Relaxed surfaces of MgC2 (P42/mnm)

Miller indices refer to the conventional cell with roughly a = 4.0 Å, c = 5.0 Å. A slab's termination, or an adsorbate's site, needn't be the most stable one. Unless it was free, the lattice is the bulk crystal's, which may come from another functional.

A (320) slab (40 C and 20 Mg atoms), relaxed in r2SCAN+rVV10 with the first 20 atoms held:
60
Lattice="4.9113 0 0 0 14.1681 0 0 0 25.4064" pbc="T T F"
C 2.456 4.97 10.674
Mg 2.456 7.084 11.097
C 2.456 9.198 11.519
Mg 0 9.809 11.642
C 0 12.655 11.576
C 0 6.962 11.707
C 2.456 10.419 11.764
Mg 2.456 12.533 12.186
C 2.456 0.479 12.609
Mg 0 1.09 12.731
C 0 3.937 12.666
C 0 12.411 12.797
C 2.456 1.7 12.854
Mg 2.456 3.814 13.276
C 2.456 5.929 13.699
Mg 0 6.539 13.821
C 0 9.386 13.756
C 0 3.692 13.887
C 2.456 7.15 13.943
Mg 2.456 9.264 14.366
C 2.456 3.322 6.69
C 2.456 2.326 7.451
Mg 0 2.649 7.49
C 0 5.832 7.915
Mg 2.456 5.069 8.026
C 0 4.633 8.261
C 2.456 7.199 8.306
C 2.456 8.443 8.387
Mg 0 7.937 8.486
C 0 11.196 8.909
Mg 2.456 10.398 9.244
C 0 1.546 9.341
C 0 10.006 9.29
C 2.456 12.504 9.478
Mg 0 13.28 9.53
Mg 2.456 1.687 9.597
C 2.456 13.743 9.574
C 2.456 3.771 10.326
C 0 7.203 10.491
C 0 1.446 10.583
Mg 0 4.618 10.579
C 2.456 11.44 14.764
C 0 0.421 14.942
C 0 9.011 14.941
Mg 0 12.394 14.98
Mg 2.456 0.676 15.094
C 2.456 12.636 15.127
C 0 1.376 15.748
C 2.456 2.656 15.838
C 0 6.093 15.936
Mg 0 3.534 16.075
C 2.456 3.868 16.115
Mg 2.456 5.946 16.359
C 2.456 7.933 17.049
Mg 0 8.523 17.039
C 2.456 9.174 17.024
C 0 5.688 17.122
Mg 2.456 11.272 17.114
C 0 11.726 17.091
C 0 10.655 17.744

A (103) slab (28 C and 14 Mg atoms), relaxed in r2SCAN+rVV10 with the first 18 atoms held:
42
Lattice="3.9295 0 0 0 12.7707 0 0 0 26.4096" pbc="T T F"
C 2.405 3.296 11.107
C 3.489 9.681 11.107
Mg 0 1.889 11.694
Mg 1.965 8.274 11.694
C 1.524 0.482 12.28
C 0.44 6.867 12.28
C 3.489 6.054 12.619
C 2.405 12.439 12.619
Mg 1.965 4.647 13.205
Mg 0 11.032 13.205
C 0.44 3.24 13.791
C 1.524 9.625 13.791
C 3.489 2.427 14.13
C 2.405 8.812 14.13
Mg 1.965 1.019 14.716
Mg 0 7.405 14.716
C 1.524 5.998 15.302
C 0.44 12.383 15.302
C 2.108 10.709 6.793
Mg 0.224 11.578 7.097
C 2.771 9.89 7.456
C 0.041 0.13 8.713
Mg 3.683 8.657 8.957
C 1.581 7.585 9.278
C 2.461 6.746 9.544
C 3.767 0.737 9.781
Mg 1.83 12.17 10.214
Mg 3.649 5.215 10.433
C 1.475 4.034 10.727
C 0.48 10.429 10.702
C 2.445 5.25 15.707
C 3.44 11.645 15.683
Mg 1.684 10.464 15.977
Mg 3.794 3.509 16.195
C 1.802 2.171 16.628
C 0.496 8.933 16.866
C 3.545 8.094 17.132
Mg 1.718 7.022 17.453
C 2.006 2.778 17.696
C 0.807 5.789 18.954
Mg 2.188 4.101 19.313
C 0.144 4.97 19.616

A (321) slab (40 C and 20 Mg atoms), relaxed in r2SCAN+rVV10 with the first 20 atoms held:
60
Lattice="7.4164 0 0 -2.9938 9.6106 0 0 0 25.088" pbc="T T F"
C 5.324 0.24 10.829
C 3.263 9.061 11.067
C 3.252 5.753 11.416
C 2.082 0.025 11.544
Mg 1.17 7.694 11.48
Mg 4.879 7.694 11.48
C -0.922 6.328 11.893
C 0.011 5.538 12.131
C 0 2.23 12.48
Mg 1.626 4.171 12.544
Mg 5.334 4.171 12.544
C 3.252 6.113 12.608
C 3.242 2.805 12.957
C 4.175 2.015 13.195
C 1.17 8.318 13.544
Mg 2.082 0.649 13.608
Mg 5.79 0.649 13.608
C 0 2.59 13.672
C 4.412 8.892 14.021
C -2.071 8.103 14.259
C 0.408 0.325 7.5
C 3.334 1.216 7.706
C 4.158 0.306 7.901
Mg 1.545 2.254 7.867
C 1.449 6.42 8.311
Mg -0.894 8.7 8.303
C -0.174 1.033 8.353
Mg 2.813 8.729 8.574
C 4.46 7.334 8.713
C -1.963 6.602 8.876
Mg 3.206 5.417 9.272
C 1.238 6.99 9.406
C 4.692 3.881 9.521
C 1.074 3.722 9.636
Mg -0.463 5.26 9.591
C 1.996 2.955 9.984
Mg 3.704 1.57 10.185
C 5.487 3.367 10.333
Mg -0.346 1.821 10.404
C -0.825 9.206 10.38
Mg -0.41 6.708 14.381
C 5.429 4.757 14.695
Mg 3.111 6.797 14.686
C 1.318 8.703 14.72
C 1.174 5.378 14.92
C 2.141 4.632 15.157
Mg 3.59 3.069 15.42
C 1.938 1.448 15.632
Mg -0.026 3.278 15.71
C 5.607 5.258 15.825
C 5.2 1.937 16.275
C 1.629 2.102 16.651
C 3.39 7.431 16.743
Mg 1.688 9.077 16.846
C 6.115 1.411 16.939
Mg -1.886 6.897 17.249
Mg 0.509 0.424 17.616
C -0.004 7.907 17.593
C 3.691 8.144 17.724
C -0.769 8.803 18.016

A (103) slab (28 C and 14 Mg atoms), relaxed in r2SCAN+rVV10 with the first 16 atoms held:
42
Lattice="3.9295 0 0 0 12.7707 0 0 0 24.8984" pbc="T T F"
C 0.44 3.24 10.769
C 1.524 9.625 10.769
C 3.489 2.427 11.107
C 2.405 8.812 11.107
Mg 1.965 1.019 11.694
Mg 0 7.405 11.694
C 1.524 5.998 12.28
C 0.44 12.383 12.28
C 2.405 5.185 12.619
C 3.489 11.57 12.619
Mg 0 3.778 13.205
Mg 1.965 10.163 13.205
C 1.524 2.37 13.791
C 0.44 8.756 13.791
C 2.405 1.557 14.13
C 3.489 7.943 14.13
C 2.24 1.817 7.495
C 0.051 11.012 7.461
Mg 1.979 12.207 7.516
C 3.326 10.04 7.908
C 2.202 2.93 8.082
Mg 0.224 2.014 8.794
Mg 2.342 8.234 8.829
C 0.508 6.982 9.05
C 3.581 6.143 9.413
C 1.164 0.219 9.509
C 2.127 12.271 9.834
Mg 2.096 4.55 9.919
Mg 3.859 11.041 10.24
Mg 1.895 6.527 14.658
Mg 0.132 0.247 14.98
C 0.162 5.297 15.064
C 3.129 4.578 15.389
C 1.616 11.425 15.485
C 2.473 10.586 15.848
Mg 2.189 2.783 16.104
Mg 0.377 9.334 16.069
C 0.237 1.867 16.817
C 1.361 7.528 16.991
C 0.275 2.98 17.403
Mg 0.014 5.361 17.383
C 2.016 6.556 17.437

A (210) slab (24 C and 12 Mg atoms), relaxed in r2SCAN+rVV10 with the first 14 atoms held:
36
Lattice="4.9113 0 0 0 8.7867 0 0 0 24.773" pbc="T T F"
C 0 0.682 10.584
C 2.456 2.924 10.675
Mg 0 3.515 10.872
C 2.456 4.105 11.069
C 0 6.348 11.16
Mg 2.456 6.151 11.75
C 0 5.954 12.341
C 2.456 8.196 12.432
Mg 0 0 12.629
C 2.456 0.591 12.826
C 0 2.833 12.917
Mg 2.456 2.636 13.508
C 0 2.439 14.098
C 2.456 4.681 14.189
C 2.456 1.419 7.142
C 2.456 2.64 7.431
Mg 0 2.072 7.56
C 0 5.212 8.39
C 0 3.98 8.595
Mg 2.456 4.442 8.602
C 2.456 6.499 9.076
Mg 0 7.232 9.218
C 2.456 7.718 9.313
C 0 0.915 9.359
Mg 2.456 1.025 9.558
Mg 0 5.62 14.486
C 2.456 5.831 14.683
C 0 7.81 14.711
Mg 2.456 8.037 14.915
C 0 8.641 15.643
C 2.456 1.13 15.895
Mg 0 1.943 16.23
C 2.456 2.329 16.221
C 0 4.84 16.531
Mg 2.456 4.379 16.599
C 0 3.881 17.338

A (110) slab (20 C and 10 Mg atoms), relaxed in r2SCAN+rVV10 with the first 8 atoms held:
30
Lattice="4.9113 0 0 0 5.5572 0 0 0 26.6798" pbc="T T F"
C 0 2.779 11.184
C 0 0 12.717
Mg 2.456 0 13.34
C 2.456 2.156 13.34
Mg 0 2.779 13.34
C 2.456 3.401 13.34
C 0 0 13.963
C 0 2.779 15.496
C 0 0 7.154
C 2.456 2.155 7.725
C 2.456 3.402 7.725
Mg 0 2.779 7.797
Mg 2.456 0 7.937
C 0 0 8.408
C 0 2.779 9.939
C 2.456 0.623 10.54
Mg 2.456 2.779 10.48
C 2.456 4.935 10.54
Mg 0 0 10.558
Mg 0 0 16.122
C 2.456 0.623 16.14
C 2.456 4.935 16.14
Mg 2.456 2.779 16.2
C 0 2.779 16.741
C 0 0 18.272
Mg 2.456 0 18.743
Mg 0 2.779 18.883
C 2.456 2.155 18.955
C 2.456 3.402 18.955
C 0 0 19.526

A (221) slab (32 C and 16 Mg atoms), relaxed in r2SCAN+rVV10 with the first 18 atoms held:
48
Lattice="5.5572 0 0 2.7786 10.208 0 0 0 24.9455" pbc="T T F"
C 5.557 8.526 11.032
C 0.623 0.85 11.101
Mg 2.779 0.85 11.101
C 4.934 0.85 11.101
C 2.779 3.383 11.171
Mg 5.557 3.213 11.77
C 2.779 3.044 12.369
Mg 2.779 5.576 12.438
C 4.934 5.576 12.438
C 6.18 5.576 12.438
C 2.779 8.109 12.507
Mg 5.557 7.939 13.107
C 2.779 7.77 13.706
C 2.156 0.094 13.775
C 3.401 0.094 13.775
Mg 5.557 0.094 13.775
C 5.557 2.626 13.844
Mg 2.779 2.457 14.443
C 2.779 9.966 7.234
Mg 5.557 9.851 7.925
C 2.779 9.357 8.332
C 2.156 1.8 8.42
C 3.402 1.8 8.42
Mg 5.557 1.668 8.499
C 5.557 4.191 8.508
Mg 2.779 4.034 9.145
C 5.557 3.816 9.704
C 2.155 6.282 9.813
C 3.402 6.282 9.813
C 5.557 8.874 9.834
Mg 5.557 6.153 10.059
Mg 2.779 8.622 10.351
C 5.557 2.297 15.047
C 5.557 7.37 15.186
C 2.154 4.822 15.598
C 3.403 4.822 15.598
Mg 2.779 7.233 15.761
Mg 5.557 4.794 15.992
Mg 5.557 9.488 16.292
C 5.557 7.022 16.388
C 2.779 1.711 16.458
C 3.402 9.454 16.513
C 7.712 9.454 16.513
Mg 5.557 1.552 17.07
C 2.779 1.258 17.625
Mg 2.779 3.577 17.731
C 4.932 3.692 18.11
C 6.182 3.692 18.11
